Relaxed structures from a DFT study of Mn on Co's site at the prismatic ⟨a⟩ edge dislocation in Co (P63/mmc)

They can include metastable forms and reference structures, such as a clean host or a free molecule. Learned potentials proposed many of the starting structures, and made any amorphous part.

The defect in the dipole's cell (Co647Mn, net moment 1074.6 μB), relaxed in RPBE with the first 420 atoms held:
648
Lattice="34.2018 0 0 1.196 26.1624 0 0 0 8.156" pbc="T T T"
Co 17.907 1.325 0.001
Co 15.282 1.448 0.001
Co 33.582 1.363 0.001
Co 2.027 1.491 0.001
Co 4.681 1.609 0.001
Co 12.645 1.569 0.001
Co 7.336 1.68 0.001
Co 10.004 1.654 0.001
Co 21.863 3.33 0.001
Co 19.279 3.416 0.001
Co 32.184 3.433 0.001
Co 0.604 3.548 0.001
Co 16.681 3.523 0.001
Co 14.055 3.643 0.001
Co 3.256 3.677 0.001
Co 5.948 3.788 0.001
Co 8.689 3.794 0.001
Co 11.393 3.764 0.001
Co 20.625 5.539 0.001
Co 23.17 5.476 0.001
Co 25.712 5.454 0
Co 28.258 5.478 0
Co 30.814 5.542 0
Co 18.069 5.632 0.001
Co 33.387 5.639 0
Co 15.489 5.74 0.001
Co 1.791 5.756 0
Co 4.462 5.893 0
Co 12.86 5.859 0.001
Co 7.307 5.96 0.001
Co 10.089 5.976 0.001
Co 24.451 7.643 0
Co 26.961 7.641 0
Co 21.945 7.691 0.001
Co 29.471 7.686 0
Co 19.448 7.778 0.001
Co 31.973 7.774 0
Co 16.964 7.889 0.001
Co 34.456 7.896 0.001
Co 14.511 8.026 0.001
Co 2.693 8.055 0.001
Co 12.108 8.194 0.001
Co 5.075 8.252 0.001
Co 7.418 8.374 0.002
Co 9.756 8.363 0.001
Co 25.699 9.824 0
Co 28.177 9.848 0
Co 20.755 9.941 0.001
Co 23.222 9.857 0
Co 30.647 9.928 0
Co 33.101 10.05 0.001
Co 18.301 10.056 0.001
Co 1.332 10.203 0.001
Co 15.864 10.191 0.001
Co 13.442 10.341 0.001
Co 3.75 10.373 0.001
Co 6.172 10.517 0.001
Co 11.025 10.488 0.001
Co 8.597 10.565 0.001
Co 19.579 12.227 0.001
Co 17.148 12.363 0.001
Co 34.24 12.359 0.001
Co 2.466 12.515 0.001
Co 14.72 12.501 0.001
Co 4.905 12.645 0.001
Co 12.286 12.629 0.001
Co 7.365 12.718 0.001
Co 9.833 12.71 0.001
Co 18.404 14.535 0.001
Co 1.202 14.665 0.001
Co 15.973 14.668 0.001
Co 3.648 14.791 0.001
Co 13.531 14.785 0.001
Co 6.114 14.875 0.001
Co 8.594 14.902 0.001
Co 11.071 14.87 0.001
Co 17.246 16.829 0.001
Co 2.369 16.935 0.001
Co 14.794 16.94 0.001
Co 4.845 17.024 0.001
Co 12.322 17.026 0.001
Co 7.337 17.072 0.001
Co 9.833 17.072 0.001
Co 16.109 19.079 0.001
Co 3.535 19.158 0.001
Co 6.054 19.223 0.001
Co 8.577 19.248 0.001
Co 11.097 19.229 0.001
Co 13.61 19.169 0.001
Co 4.732 21.344 0.001
Co 14.95 21.284 0.001
Co 7.291 21.399 0.001
Co 9.845 21.406 0.001
Co 12.396 21.365 0.001
Co 3.377 23.429 0.001
Co 16.319 23.366 0.001
Co 5.975 23.517 0.001
Co 11.141 23.542 0.001
Co 13.726 23.47 0.001
Co 8.561 23.56 0.001
Co 17.711 25.425 0.001
Co 1.986 25.481 0.001
Co 15.089 25.548 0.001
Co 4.62 25.599 0.001
Co 12.473 25.646 0.001
Co 7.243 25.683 0.001
Co 9.857 25.705 0.001
Co 16.566 0.744 2.04
Co 0.731 0.806 2.04
Co 3.376 0.924 2.04
Co 13.939 0.867 2.04
Co 6.025 1.021 2.04
Co 8.662 1.047 2.04
Co 11.309 0.97 2.04
Co 20.552 2.698 2.04
Co 30.901 2.732 2.04
Co 17.96 2.802 2.04
Co 33.513 2.845 2.04
Co 15.352 2.922 2.04
Co 1.942 2.969 2.04
Co 12.724 3.042 2.04
Co 4.597 3.087 2.04
Co 10.064 3.137 2.04
Co 7.308 3.195 2.04
Co 21.884 4.802 2.04
Co 24.435 4.759 2.039
Co 26.988 4.764 2.04
Co 29.547 4.817 2.04
Co 19.329 4.884 2.04
Co 32.116 4.905 2.04
Co 0.498 5.011 2.04
Co 16.766 4.986 2.04
Co 3.113 5.12 2.04
Co 14.178 5.092 2.04
Co 5.794 5.2 2.04
Co 8.76 5.176 2.04
Co 11.54 5.184 2.04
Co 23.183 6.936 2.039
Co 25.704 6.915 2.039
Co 28.227 6.94 2.039
Co 20.671 6.998 2.04
Co 30.746 7.003 2.039
Co 18.172 7.089 2.04
Co 33.251 7.098 2.04
Co 1.523 7.213 2.04
Co 15.695 7.195 2.04
Co 3.937 7.349 2.04
Co 13.263 7.314 2.04
Co 10.896 7.438 2.04
Co 6.281 7.463 2.041
Co 8.582 7.479 2.041
Co 21.96 9.141 2.04
Co 24.448 9.093 2.039
Co 26.944 9.091 2.039
Co 29.437 9.137 2.039
Co 19.489 9.227 2.04
Co 31.914 9.225 2.04
Co 17.037 9.339 2.04
Co 34.367 9.346 2.04
Co 2.593 9.495 2.04
Co 14.605 9.47 2.04
Co 12.192 9.616 2.04
Co 5.001 9.655 2.04
Co 9.791 9.741 2.04
Co 7.399 9.761 2.041
Co 20.752 11.383 2.04
Co 18.31 11.501 2.04
Co 33.081 11.494 2.04
Co 1.31 11.644 2.04
Co 15.879 11.634 2.04
Co 3.734 11.798 2.04
Co 13.454 11.774 2.04
Co 6.161 11.919 2.04
Co 11.028 11.897 2.04
Co 8.596 11.958 2.04
Co 17.136 13.806 2.04
Co 14.705 13.942 2.04
Co 2.472 13.952 2.04
Co 4.911 14.076 2.04
Co 7.362 14.142 2.04
Co 9.819 14.136 2.04
Co 12.267 14.062 2.04
Co 15.982 16.112 2.04
Co 3.635 16.233 2.04
Co 13.528 16.227 2.04
Co 6.105 16.314 2.04
Co 8.584 16.34 2.04
Co 11.061 16.309 2.04
Co 14.834 18.39 2.04
Co 4.811 18.475 2.04
Co 7.321 18.523 2.04
Co 9.83 18.522 2.04
Co 12.336 18.475 2.04
Co 16.21 20.536 2.04
Co 3.465 20.619 2.04
Co 13.654 20.628 2.04
Co 6.022 20.685 2.04
Co 8.568 20.71 2.04
Co 11.11 20.689 2.04
Co 4.695 22.818 2.04
Co 12.416 22.836 2.04
Co 14.999 22.752 2.04
Co 7.276 22.873 2.04
Co 9.846 22.879 2.04
Co 16.37 24.843 2.04
Co 3.33 24.912 2.04
Co 5.953 25.005 2.04
Co 8.555 25.049 2.04
Co 11.148 25.03 2.04
Co 13.756 24.95 2.04
Co 17.907 1.325 4.079
Co 15.282 1.448 4.079
Co 33.582 1.363 4.079
Co 2.027 1.491 4.079
Co 4.681 1.609 4.079
Co 12.645 1.569 4.079
Co 7.336 1.68 4.079
Co 10.004 1.654 4.079
Co 21.863 3.33 4.079
Co 19.279 3.416 4.079
Co 32.184 3.433 4.079
Co 0.604 3.548 4.078
Co 16.681 3.523 4.079
Co 14.055 3.643 4.079
Co 3.256 3.677 4.079
Co 5.948 3.788 4.079
Co 8.689 3.794 4.079
Co 11.393 3.764 4.079
Co 20.625 5.539 4.079
Co 23.17 5.476 4.079
Co 25.712 5.454 4.078
Co 28.258 5.478 4.078
Co 30.814 5.542 4.078
Co 18.069 5.632 4.079
Co 33.387 5.639 4.078
Co 15.489 5.74 4.079
Co 1.791 5.756 4.078
Co 4.462 5.893 4.078
Co 12.86 5.859 4.079
Co 7.307 5.96 4.079
Co 10.089 5.976 4.079
Co 24.451 7.643 4.078
Co 26.961 7.641 4.078
Co 21.945 7.691 4.079
Co 29.471 7.686 4.078
Co 19.448 7.778 4.079
Co 31.973 7.774 4.078
Co 16.964 7.889 4.079
Co 34.456 7.897 4.079
Co 14.511 8.026 4.079
Co 2.693 8.055 4.079
Co 12.108 8.194 4.079
Co 5.075 8.252 4.079
Co 7.418 8.374 4.08
Co 9.756 8.363 4.079
Co 25.699 9.824 4.078
Co 28.177 9.848 4.078
Co 20.755 9.941 4.079
Co 23.222 9.857 4.078
Co 30.647 9.928 4.078
Co 33.101 10.05 4.079
Co 18.301 10.056 4.079
Co 1.332 10.203 4.079
Co 15.864 10.191 4.079
Co 13.442 10.341 4.079
Co 3.75 10.373 4.079
Co 6.172 10.517 4.079
Co 11.025 10.488 4.079
Co 8.597 10.565 4.079
Co 19.579 12.227 4.079
Co 17.148 12.363 4.079
Co 34.24 12.359 4.079
Co 2.466 12.515 4.079
Co 14.72 12.501 4.079
Co 4.905 12.645 4.079
Co 12.286 12.629 4.079
Co 7.365 12.718 4.079
Co 9.833 12.71 4.079
Co 18.404 14.535 4.079
Co 1.202 14.665 4.079
Co 15.973 14.668 4.079
Co 3.648 14.791 4.079
Co 13.531 14.785 4.079
Co 6.114 14.875 4.079
Co 8.594 14.902 4.079
Co 11.071 14.87 4.079
Co 17.246 16.829 4.079
Co 2.369 16.935 4.079
Co 14.794 16.94 4.079
Co 4.845 17.024 4.079
Co 12.322 17.026 4.079
Co 7.337 17.072 4.079
Co 9.833 17.072 4.079
Co 16.109 19.079 4.079
Co 3.535 19.158 4.079
Co 6.054 19.223 4.079
Co 8.577 19.248 4.079
Co 11.097 19.229 4.079
Co 13.61 19.169 4.079
Co 4.732 21.344 4.079
Co 14.95 21.284 4.079
Co 7.291 21.399 4.079
Co 9.845 21.406 4.079
Co 12.396 21.365 4.079
Co 3.377 23.429 4.079
Co 16.319 23.366 4.079
Co 5.975 23.517 4.079
Co 11.141 23.542 4.079
Co 13.726 23.47 4.079
Co 8.561 23.56 4.079
Co 17.711 25.425 4.079
Co 1.986 25.481 4.079
Co 15.089 25.548 4.079
Co 4.62 25.599 4.079
Co 12.473 25.646 4.079
Co 7.243 25.683 4.079
Co 9.857 25.705 4.079
Co 16.566 0.744 6.118
Co 0.731 0.806 6.118
Co 3.376 0.924 6.118
Co 13.939 0.867 6.118
Co 6.025 1.021 6.118
Co 8.662 1.047 6.118
Co 11.309 0.97 6.118
Co 20.552 2.698 6.118
Co 30.901 2.732 6.118
Co 17.96 2.802 6.118
Co 33.513 2.845 6.118
Co 15.352 2.922 6.118
Co 1.942 2.969 6.118
Co 12.724 3.042 6.118
Co 4.597 3.087 6.118
Co 10.064 3.137 6.118
Co 7.308 3.195 6.118
Co 21.884 4.802 6.118
Co 24.435 4.759 6.117
Co 26.988 4.764 6.118
Co 29.547 4.817 6.118
Co 19.329 4.884 6.118
Co 32.116 4.905 6.118
Co 0.498 5.011 6.118
Co 16.766 4.986 6.118
Co 3.113 5.12 6.118
Co 14.178 5.092 6.118
Co 5.794 5.2 6.118
Co 8.76 5.176 6.118
Co 11.54 5.184 6.118
Co 23.183 6.936 6.117
Co 25.704 6.915 6.117
Co 28.227 6.94 6.117
Co 20.671 6.998 6.118
Co 30.746 7.003 6.117
Co 18.172 7.089 6.118
Co 33.251 7.098 6.118
Co 1.523 7.213 6.118
Co 15.695 7.195 6.118
Co 3.937 7.349 6.118
Co 13.263 7.314 6.118
Co 10.896 7.438 6.118
Co 6.281 7.463 6.119
Co 8.582 7.479 6.119
Co 21.96 9.141 6.118
Co 24.448 9.093 6.117
Co 26.944 9.091 6.117
Co 29.437 9.137 6.117
Co 19.489 9.227 6.118
Co 31.914 9.225 6.118
Co 17.037 9.339 6.118
Co 34.367 9.346 6.118
Co 2.593 9.495 6.118
Co 14.605 9.47 6.118
Co 12.192 9.616 6.118
Co 5.001 9.655 6.118
Co 9.791 9.741 6.118
Co 7.399 9.761 6.119
Co 20.752 11.383 6.118
Co 18.31 11.501 6.118
Co 33.081 11.494 6.118
Co 1.31 11.644 6.118
Co 15.879 11.634 6.118
Co 3.734 11.798 6.118
Co 13.454 11.774 6.118
Co 6.161 11.919 6.118
Co 11.028 11.897 6.118
Co 8.596 11.958 6.118
Co 17.136 13.806 6.118
Co 14.705 13.942 6.118
Co 2.472 13.952 6.118
Co 4.911 14.076 6.118
Co 7.362 14.142 6.118
Co 9.819 14.136 6.118
Co 12.267 14.062 6.118
Co 15.982 16.112 6.118
Co 3.635 16.233 6.118
Co 13.528 16.227 6.118
Co 6.105 16.314 6.118
Co 8.584 16.34 6.118
Co 11.061 16.309 6.118
Co 14.834 18.39 6.118
Co 4.811 18.475 6.118
Co 7.321 18.523 6.118
Co 9.83 18.522 6.118
Co 12.336 18.475 6.118
Co 16.21 20.536 6.118
Co 3.465 20.619 6.118
Co 13.654 20.628 6.118
Co 6.022 20.685 6.118
Co 8.568 20.71 6.118
Co 11.11 20.689 6.118
Co 4.695 22.818 6.118
Co 12.416 22.836 6.118
Co 14.999 22.752 6.118
Co 7.276 22.873 6.118
Co 9.846 22.879 6.118
Co 16.37 24.843 6.118
Co 3.33 24.912 6.118
Co 5.953 25.005 6.118
Co 8.555 25.049 6.118
Co 11.148 25.03 6.118
Co 13.756 24.95 6.118
Co 23.136 1.124 0
Co 25.72 1.092 0.002
Co 28.309 1.136 0
Co 20.517 1.225 0.001
Co 30.944 1.249 0.001
Co 24.435 3.28 0
Co 26.998 3.283 0.001
Co 29.576 3.337 0.001
Co 24.464 12.033 0
Co 26.92 12.022 0
Co 22.016 12.11 0.001
Co 29.372 12.084 0
Co 31.811 12.205 0.001
Co 25.689 14.213 0
Co 28.123 14.242 -0.001
Co 23.258 14.28 0.001
Co 20.831 14.399 0.001
Co 30.551 14.36 0.001
Co 32.975 14.511 0.001
Co 24.5 16.44 0.003
Co 29.29 16.502 0.003
Co 22.096 16.562 0
Co 19.681 16.699 0.001
Co 31.698 16.66 0
Co 34.122 16.81 0.001
Co 23.405 18.733 0.003
Co 30.372 18.8 0.004
Co 21.024 18.856 0.002
Co 32.777 18.944 0.001
Co 18.585 18.969 0.001
Co 1.04 19.062 0.001
Co 22.647 20.987 0
Co 31.216 21.039 0.002
Co 20.063 21.077 0.001
Co 17.502 21.183 0.001
Co 33.801 21.152 0.001
Co 2.169 21.259 0.001
Co 26.932 22.811 0.025
Co 21.509 23.146 0
Co 32.358 23.201 0
Co 18.909 23.254 0.001
Co 34.974 23.321 0.001
Co 25.617 25.074 -0.001
Co 28.225 25.084 -0.001
Co 22.945 25.21 0.001
Co 30.905 25.237 0.001
Co 20.321 25.315 0.001
Co 33.552 25.362 0.001
Co 24.418 0.44 2.04
Co 21.797 0.526 2.04
Co 27.027 0.453 2.04
Co 19.183 0.628 2.04
Co 29.657 0.562 2.04
Co 32.292 0.683 2.04
Co 23.14 2.617 2.04
Co 25.717 2.591 2.04
Co 28.297 2.633 2.04
Co 23.212 11.299 2.039
Co 25.687 11.264 2.039
Co 28.168 11.287 2.039
Co 30.635 11.368 2.039
Co 26.918 13.446 2.039
Co 22.001 13.546 2.04
Co 24.452 13.462 2.039
Co 29.379 13.514 2.039
Co 31.819 13.643 2.04
Co 19.566 13.67 2.04
Co 34.247 13.798 2.04
Co 25.694 15.604 2.039
Co 28.12 15.638 2.039
Co 23.267 15.696 2.039
Co 20.849 15.835 2.04
Co 30.541 15.785 2.039
Co 18.422 15.978 2.04
Co 32.958 15.951 2.04
Co 1.186 16.106 2.04
Co 24.561 17.835 2.04
Co 26.893 17.774 2.038
Co 29.221 17.915 2.04
Co 22.189 17.989 2.04
Co 19.776 18.144 2.04
Co 31.609 18.097 2.04
Co 17.317 18.276 2.04
Co 34.041 18.258 2.04
Co 2.315 18.384 2.04
Co 24.02 20.19 2.04
Co 21.364 20.306 2.04
Mn 26.937 20.271 2.042
Co 29.881 20.262 2.041
Co 18.766 20.422 2.04
Co 32.514 20.395 2.04
Co 35.106 20.518 2.04
Co 22.815 22.419 2.04
Co 25.483 22.399 2.04
Co 28.382 22.411 2.04
Co 20.193 22.526 2.04
Co 31.061 22.488 2.04
Co 17.588 22.645 2.04
Co 33.687 22.611 2.04
Co 2.098 22.728 2.04
Co 26.924 24.449 2.04
Co 24.239 24.518 2.04
Co 21.605 24.611 2.04
Co 29.61 24.55 2.04
Co 18.986 24.725 2.04
Co 32.263 24.675 2.04
Co 34.9 24.799 2.04
Co 23.136 1.124 4.079
Co 25.72 1.092 4.078
Co 28.309 1.136 4.079
Co 20.517 1.225 4.079
Co 30.944 1.249 4.079
Co 24.435 3.28 4.079
Co 26.998 3.283 4.079
Co 29.576 3.337 4.079
Co 24.464 12.033 4.078
Co 26.92 12.022 4.078
Co 22.016 12.11 4.079
Co 29.372 12.084 4.078
Co 31.811 12.205 4.078
Co 25.689 14.213 4.079
Co 28.123 14.242 4.079
Co 23.258 14.28 4.078
Co 20.831 14.399 4.079
Co 30.551 14.36 4.078
Co 32.975 14.511 4.079
Co 24.5 16.44 4.076
Co 26.894 16.404 4.085
Co 29.29 16.502 4.075
Co 22.096 16.562 4.08
Co 19.681 16.699 4.079
Co 31.698 16.66 4.079
Co 34.122 16.81 4.079
Co 23.404 18.733 4.077
Co 25.732 18.689 4.088
Co 28.03 18.708 4.095
Co 30.372 18.8 4.076
Co 21.024 18.856 4.078
Co 32.777 18.944 4.079
Co 18.585 18.969 4.079
Co 1.04 19.062 4.079
Co 25.254 20.936 4.1
Co 28.612 20.932 4.102
Co 22.647 20.987 4.08
Co 31.216 21.039 4.079
Co 20.063 21.077 4.079
Co 17.502 21.183 4.079
Co 33.801 21.152 4.079
Co 2.169 21.259 4.079
Co 26.932 22.811 4.055
Co 21.509 23.146 4.08
Co 24.135 23.052 4.086
Co 29.717 23.074 4.085
Co 32.358 23.201 4.08
Co 18.909 23.254 4.079
Co 34.974 23.321 4.079
Co 25.617 25.074 4.081
Co 28.225 25.084 4.08
Co 22.945 25.21 4.079
Co 30.905 25.237 4.079
Co 20.321 25.315 4.08
Co 33.552 25.362 4.079
Co 24.422 0.436 6.118
Co 27.023 0.449 6.118
Co 21.8 0.523 6.118
Co 19.184 0.627 6.118
Co 29.655 0.559 6.118
Co 32.291 0.683 6.118
Co 23.141 2.616 6.118
Co 25.717 2.59 6.118
Co 28.297 2.633 6.118
Co 23.212 11.3 6.117
Co 25.687 11.264 6.117
Co 28.167 11.288 6.117
Co 30.634 11.368 6.117
Co 26.918 13.448 6.117
Co 22.001 13.545 6.118
Co 24.452 13.462 6.117
Co 29.378 13.515 6.117
Co 31.819 13.642 6.118
Co 19.566 13.67 6.118
Co 34.247 13.798 6.118
Co 25.694 15.611 6.117
Co 28.119 15.647 6.117
Co 23.266 15.693 6.118
Co 20.848 15.835 6.118
Co 30.542 15.781 6.117
Co 18.422 15.978 6.118
Co 32.959 15.951 6.118
Co 1.187 16.106 6.118
Co 24.55 17.818 6.117
Co 26.889 17.811 6.117
Co 29.234 17.896 6.117
Co 22.187 17.992 6.118
Co 19.776 18.144 6.118
Co 31.611 18.1 6.118
Co 17.316 18.276 6.118
Co 34.042 18.258 6.118
Co 2.315 18.384 6.118
Co 24.021 20.174 6.118
Co 29.886 20.247 6.119
Co 21.36 20.307 6.118
Co 26.935 20.275 6.118
Co 18.765 20.422 6.118
Co 32.518 20.397 6.118
Co 35.106 20.518 6.118
Co 22.826 22.414 6.118
Co 25.518 22.355 6.119
Co 28.351 22.368 6.119
Co 20.193 22.527 6.118
Co 31.049 22.483 6.118
Co 17.588 22.645 6.118
Co 33.687 22.612 6.118
Co 2.098 22.728 6.118
Co 26.924 24.429 6.118
Co 24.247 24.515 6.118
Co 29.603 24.547 6.118
Co 21.61 24.609 6.118
Co 18.987 24.725 6.118
Co 32.258 24.673 6.118
Co 34.899 24.8 6.118
Co 26.894 16.404 8.149
Co 25.732 18.689 8.146
Co 28.03 18.708 8.139
Co 25.254 20.936 8.137
Co 28.613 20.932 8.135
Co 24.135 23.052 8.15
Co 29.717 23.074 8.151
